Relaxed structures from a DFT study of SiMe4 adsorbed on Ge(100)-(2×1), with one H on each dimer atom

They can include metastable forms and reference structures, such as a clean host or a free molecule. Learned potentials proposed many of the starting structures, and made any amorphous part.

A slab (C4Ge56H36Si), relaxed in r2SCAN+rVV10 with the first 32 atoms held:
97
Lattice="11.3135 0 0 0 11.3135 0 0 0 32" pbc="T T F"
H 3.677 0.849 5.007
H 9.331 0.846 5
H 4.808 1.98 5.007
H 10.467 1.982 5
H 0.846 3.674 5
H 6.505 3.677 5.007
H 1.982 4.811 5
H 7.637 4.808 5.007
H 3.674 6.503 5
H 9.334 6.505 5.007
H 4.811 7.639 5
H 10.465 7.637 5.007
H 0.849 9.334 5.007
H 6.503 9.331 5
H 1.98 10.465 5.007
H 7.639 10.467 5
Ge 2.828 0 5.937
Ge 8.485 0 5.937
Ge 0 2.828 5.937
Ge 5.657 2.828 5.937
Ge 2.828 5.657 5.937
Ge 8.485 5.657 5.937
Ge 0 8.485 5.937
Ge 5.657 8.485 5.937
Ge 1.414 1.414 7.352
Ge 7.071 1.414 7.352
Ge 4.243 4.243 7.352
Ge 9.899 4.243 7.352
Ge 1.414 7.071 7.352
Ge 7.071 7.071 7.352
Ge 4.243 9.899 7.352
Ge 9.899 9.899 7.352
Ge 11.292 0.022 8.759
Ge 2.806 2.849 8.758
Ge 8.507 2.807 8.757
Ge 0.021 5.635 8.757
Ge 5.635 5.681 8.758
Ge 2.851 8.464 8.758
Ge 8.461 8.507 8.759
Ge 5.679 11.289 8.757
Ge 4.241 1.409 10.082
Ge 7.072 4.246 10.082
Ge 9.898 7.071 10.083
Ge 1.418 9.9 10.085
Ge 9.898 1.414 10.253
Ge 1.413 4.242 10.251
Ge 4.245 7.076 10.255
Ge 7.068 9.898 10.256
Ge 5.657 2.826 11.434
Ge 8.484 5.659 11.448
Ge 0.001 8.485 11.44
Ge 2.833 11.309 11.454
Ge 8.483 -0.001 11.711
Ge 11.312 2.828 11.711
Ge 2.827 5.661 11.706
Ge 5.656 8.489 11.725
Ge 1.494 1.332 13.001
Ge 6.985 1.498 12.996
Ge 4.321 4.159 12.982
Ge 9.818 4.325 13.002
Ge 7.155 6.991 13.012
Ge 1.331 7.154 12.998
Ge 9.982 9.815 12.996
Ge 4.162 9.983 13.026
Ge 6.183 5.113 14.243
Ge 5.122 0.551 14.265
Ge 3.354 2.309 14.253
Ge 7.954 3.357 14.256
Ge 10.787 6.185 14.261
Ge 9.028 7.952 14.262
Ge 2.287 9.014 14.266
Ge 0.526 10.783 14.259
H 5.503 0.22 15.715
H 2.981 2.696 15.694
H 8.321 2.984 15.703
H 5.782 5.465 15.683
H 11.165 5.811 15.704
H 8.679 8.339 15.706
H 2.635 8.624 15.713
H 0.144 11.159 15.701
H 5.684 8.04 15.791
H 6.587 9.339 16.577
C 5.755 8.642 16.703
H 4.838 9.233 16.779
H 7.592 5.958 17.214
H 4.404 5.767 17.544
C 7.569 6.587 18.107
H 8.44 7.247 18.068
Si 5.98 7.576 18.229
C 4.511 6.428 18.407
H 3.582 6.997 18.502
H 7.689 5.934 18.975
H 4.604 5.799 19.296
C 6.072 8.693 19.73
H 6.912 9.388 19.656
H 5.161 9.286 19.838
H 6.201 8.115 20.648

A slab (C4Ge56H36Si), relaxed in r2SCAN+rVV10 with the first 32 atoms held:
97
Lattice="11.3135 0 0 0 11.3135 0 0 0 32" pbc="T T F"
H 3.677 0.849 5.007
H 9.331 0.846 5
H 4.808 1.98 5.007
H 10.467 1.982 5
H 0.846 3.674 5
H 6.505 3.677 5.007
H 1.982 4.811 5
H 7.637 4.808 5.007
H 3.674 6.503 5
H 9.334 6.505 5.007
H 4.811 7.639 5
H 10.465 7.637 5.007
H 0.849 9.334 5.007
H 6.503 9.331 5
H 1.98 10.465 5.007
H 7.639 10.467 5
Ge 2.828 0 5.937
Ge 8.485 0 5.937
Ge 0 2.828 5.937
Ge 5.657 2.828 5.937
Ge 2.828 5.657 5.937
Ge 8.485 5.657 5.937
Ge 0 8.485 5.937
Ge 5.657 8.485 5.937
Ge 1.414 1.414 7.352
Ge 7.071 1.414 7.352
Ge 4.243 4.243 7.352
Ge 9.899 4.243 7.352
Ge 1.414 7.071 7.352
Ge 7.071 7.071 7.352
Ge 4.243 9.899 7.352
Ge 9.899 9.899 7.352
Ge 11.292 0.022 8.759
Ge 2.806 2.849 8.758
Ge 8.507 2.807 8.758
Ge 0.021 5.635 8.758
Ge 5.635 5.681 8.759
Ge 2.852 8.464 8.758
Ge 8.462 8.507 8.759
Ge 5.679 11.289 8.757
Ge 4.241 1.409 10.082
Ge 7.072 4.245 10.083
Ge 9.898 7.07 10.084
Ge 1.418 9.9 10.084
Ge 9.899 1.415 10.253
Ge 1.412 4.242 10.252
Ge 4.244 7.075 10.255
Ge 7.069 9.898 10.256
Ge 5.657 2.825 11.436
Ge 8.484 5.659 11.45
Ge 0.003 8.484 11.441
Ge 2.832 11.309 11.452
Ge 8.484 0 11.712
Ge 11.312 2.828 11.713
Ge 2.826 5.66 11.707
Ge 5.656 8.488 11.723
Ge 1.495 1.332 13.002
Ge 6.986 1.497 12.998
Ge 4.321 4.157 12.984
Ge 9.817 4.326 13.004
Ge 7.154 6.992 13.013
Ge 1.332 7.153 13
Ge 9.984 9.816 12.995
Ge 4.162 9.983 13.022
Ge 6.181 5.115 14.245
Ge 5.123 0.545 14.266
Ge 3.356 2.306 14.255
Ge 7.953 3.358 14.259
Ge 10.786 6.187 14.263
Ge 9.027 7.956 14.26
Ge 2.291 9.014 14.267
Ge 0.528 10.782 14.259
H 5.502 0.202 15.715
H 2.983 2.693 15.697
H 8.321 2.985 15.706
H 5.776 5.468 15.683
H 11.163 5.813 15.706
H 8.678 8.35 15.702
H 2.647 8.627 15.712
H 0.146 11.158 15.702
H 5.7 8.049 15.888
H 6.619 9.337 16.67
C 5.808 8.619 16.816
H 4.886 9.188 16.962
H 7.678 5.924 17.12
H 4.519 5.715 17.653
C 7.711 6.52 18.036
H 8.582 7.176 17.971
Si 6.136 7.506 18.289
C 4.681 6.35 18.527
H 3.76 6.913 18.699
H 7.877 5.832 18.87
H 4.832 5.694 19.388
H 7.164 9.268 19.711
C 6.329 8.572 19.817
H 5.429 9.162 20.006
H 6.517 7.963 20.705

A slab (C4Ge56H36Si), relaxed in r2SCAN+rVV10 with the first 32 atoms held:
97
Lattice="11.3135 0 0 0 11.3135 0 0 0 32" pbc="T T F"
H 3.677 0.849 5.007
H 9.331 0.846 5
H 4.808 1.98 5.007
H 10.467 1.982 5
H 0.846 3.674 5
H 6.505 3.677 5.007
H 1.982 4.811 5
H 7.637 4.808 5.007
H 3.674 6.503 5
H 9.334 6.505 5.007
H 4.811 7.639 5
H 10.465 7.637 5.007
H 0.849 9.334 5.007
H 6.503 9.331 5
H 1.98 10.465 5.007
H 7.639 10.467 5
Ge 2.828 0 5.937
Ge 8.485 0 5.937
Ge 0 2.828 5.937
Ge 5.657 2.828 5.937
Ge 2.828 5.657 5.937
Ge 8.485 5.657 5.937
Ge 0 8.485 5.937
Ge 5.657 8.485 5.937
Ge 1.414 1.414 7.352
Ge 7.071 1.414 7.352
Ge 4.243 4.243 7.352
Ge 9.899 4.243 7.352
Ge 1.414 7.071 7.352
Ge 7.071 7.071 7.352
Ge 4.243 9.899 7.352
Ge 9.899 9.899 7.352
Ge 11.291 0.02 8.758
Ge 8.506 2.806 8.757
Ge 2.806 2.853 8.758
Ge 0.022 5.636 8.758
Ge 5.633 5.679 8.758
Ge 2.85 8.461 8.757
Ge 8.464 8.507 8.759
Ge 5.679 11.292 8.758
Ge 4.243 1.417 10.081
Ge 7.07 4.242 10.082
Ge 9.901 7.072 10.087
Ge 1.412 9.894 10.083
Ge 9.898 1.414 10.251
Ge 1.416 4.248 10.255
Ge 4.239 7.069 10.256
Ge 7.069 9.898 10.253
Ge 2.827 -0.001 11.434
Ge 5.657 2.83 11.446
Ge 8.482 5.657 11.443
Ge 0.005 8.48 11.455
Ge 11.312 2.832 11.705
Ge 2.827 5.66 11.725
Ge 5.654 8.483 11.712
Ge 8.484 11.312 11.71
Ge 1.492 1.331 12.985
Ge 6.99 1.495 13
Ge 4.328 4.161 13.009
Ge 9.815 4.325 12.996
Ge 7.15 6.985 13.002
Ge 1.333 7.154 13.029
Ge 9.979 9.817 13.001
Ge 4.156 9.983 12.993
Ge 3.358 2.285 14.241
Ge 5.126 0.527 14.253
Ge 7.96 3.354 14.259
Ge 6.197 5.118 14.267
Ge 10.769 6.185 14.265
Ge 9.01 7.956 14.259
Ge 2.294 9.037 14.265
Ge 0.525 10.793 14.253
H 5.494 0.152 15.7
H 2.964 2.641 15.682
H 8.342 2.977 15.701
H 5.84 5.489 15.715
H 11.112 5.793 15.712
H 8.631 8.333 15.702
H 2.68 8.71 15.714
H 0.151 11.18 15.695
H 2.892 5.237 15.773
H 1.969 6.468 16.635
C 2.85 5.826 16.695
H 3.73 6.475 16.714
H 1.248 3.018 17.24
H 4.454 3.044 17.47
C 1.252 3.647 18.133
H 0.344 4.255 18.112
Si 2.775 4.736 18.218
C 4.33 3.697 18.338
H 5.216 4.334 18.399
H 1.187 2.987 19.003
H 4.315 3.064 19.228
C 2.655 5.832 19.733
H 1.77 6.47 19.69
H 3.528 6.482 19.822
H 2.59 5.239 20.649

A slab (C4Ge56H36Si), relaxed in r2SCAN+rVV10 with the first 32 atoms held:
97
Lattice="11.3135 0 0 0 11.3135 0 0 0 32" pbc="T T F"
H 3.677 0.849 5.007
H 9.331 0.846 5
H 4.808 1.98 5.007
H 10.467 1.982 5
H 0.846 3.674 5
H 6.505 3.677 5.007
H 1.982 4.811 5
H 7.637 4.808 5.007
H 3.674 6.503 5
H 9.334 6.505 5.007
H 4.811 7.639 5
H 10.465 7.637 5.007
H 0.849 9.334 5.007
H 6.503 9.331 5
H 1.98 10.465 5.007
H 7.639 10.467 5
Ge 2.828 0 5.937
Ge 8.485 0 5.937
Ge 0 2.828 5.937
Ge 5.657 2.828 5.937
Ge 2.828 5.657 5.937
Ge 8.485 5.657 5.937
Ge 0 8.485 5.937
Ge 5.657 8.485 5.937
Ge 1.414 1.414 7.352
Ge 7.071 1.414 7.352
Ge 4.243 4.243 7.352
Ge 9.899 4.243 7.352
Ge 1.414 7.071 7.352
Ge 7.071 7.071 7.352
Ge 4.243 9.899 7.352
Ge 9.899 9.899 7.352
Ge 11.291 0.022 8.758
Ge 8.506 2.807 8.759
Ge 2.807 2.851 8.756
Ge 0.023 5.635 8.757
Ge 5.635 5.679 8.759
Ge 2.851 8.463 8.759
Ge 8.462 8.507 8.757
Ge 5.679 11.29 8.757
Ge 4.243 1.415 10.081
Ge 7.071 4.243 10.087
Ge 9.898 7.07 10.081
Ge 1.415 9.899 10.084
Ge 9.899 1.415 10.253
Ge 1.418 4.245 10.252
Ge 4.244 7.071 10.257
Ge 7.068 9.896 10.252
Ge 2.83 0.002 11.443
Ge 5.654 2.827 11.446
Ge 8.486 5.66 11.447
Ge 11.312 8.483 11.442
Ge 0.004 2.832 11.707
Ge 2.831 5.657 11.718
Ge 5.657 8.483 11.719
Ge 8.481 11.31 11.707
Ge 1.499 1.339 12.997
Ge 6.987 1.49 12.998
Ge 4.325 4.158 13.01
Ge 9.824 4.327 12.998
Ge 7.156 6.989 13.012
Ge 1.329 7.153 13.002
Ge 9.976 9.815 12.995
Ge 4.161 9.985 13.004
Ge 7.967 3.347 14.248
Ge 2.279 9.034 14.243
Ge 0.519 10.795 14.247
Ge 5.126 0.531 14.267
Ge 3.358 2.296 14.267
Ge 6.205 5.108 14.253
Ge 10.784 6.188 14.266
Ge 9.02 7.956 14.267
H 5.505 0.153 15.709
H 2.976 2.669 15.71
H 8.339 2.974 15.693
H 5.859 5.452 15.707
H 11.164 5.81 15.708
H 8.651 8.341 15.71
H 2.632 8.68 15.693
H 0.149 11.163 15.694
H 5.032 8.465 16.077
H 2.872 6.319 16.179
H 6.297 7.474 16.803
H 3.89 5.081 16.914
C 5.452 8.128 17.029
C 3.252 5.941 17.132
H 5.848 9.008 17.544
H 2.395 5.575 17.705
H 2.413 9.023 17.973
Si 4.177 7.258 18.1
C 2.959 8.514 18.771
H 5.781 5.698 19.182
H 2.223 8.035 19.421
H 3.472 9.28 19.359
C 5.06 6.439 19.535
H 5.606 7.171 20.135
H 4.357 5.928 20.196
